Relaxed crystal structures

CuZr4Se4S4 (F-43m), relaxed in r2SCAN:
{"group": "F-43m", "cell": {"a": 10.557}, "sites": [["Cu", "4a", 0, 0, 0], ["Zr", "16e", 0.3746, 0.3746, 0.3746], ["Se", "16e", 0.6278, 0.6278, 0.6278], ["S", "16e", 0.1276, 0.1276, 0.1276]]}

SmMo6Se4S4 (P1), relaxed in r2SCAN:
{"group": "P1", "cell": {"a": 6.658, "b": 6.762, "c": 6.83, "alpha": 91.56, "beta": 86.92, "gamma": 97.07}, "sites": [["Sm", "1a", 0, 0, 0], ["Mo", "1a", 0.2701, 0.2635, 0.6234], ["Mo", "1a", 0.4567, 0.4074, 0.3046], ["Mo", "1a", 0.4825, 0.622, 0.6477], ["Mo", "1a", 0.5886, 0.0973, 0.4765], ["Mo", "1a", 0.6073, 0.3048, 0.8201], ["Mo", "1a", 0.8028, 0.4552, 0.4981], ["Se", "1a", 0.286, 0.4671, 0.955], ["Se", "1a", 0.2612, 0.0512, 0.3097], ["Se", "1a", 0.6854, 0.7473, 0.3166], ["Se", "1a", 0.8121, 0.6465, 0.8238], ["S", "1a", 0.1842, 0.5662, 0.4594], ["S", "1a", 0.3963, -0.0208, 0.789], ["S", "1a", 0.7632, 0.2596, 0.1829], ["S", "1a", 0.889, 0.1486, 0.6616]]}

Lu5Se2S5 (C2/m), relaxed in r2SCAN:
{"group": "C2/m", "cell": {"a": 12.726, "b": 3.776, "c": 11.455, "beta": 104.1}, "sites": [["Lu", "2a", 0, 0, 0], ["Lu", "4i", 0.1111, 0, 0.4227], ["Lu", "4i", 0.307, 0, 0.2003], ["Se", "4i", 0.3383, 0, 0.9456], ["S", "2d", 0, 0.5, 0.5], ["S", "4i", 0.0393, 0, 0.7829], ["S", "4i", 0.258, 0, 0.642]]}
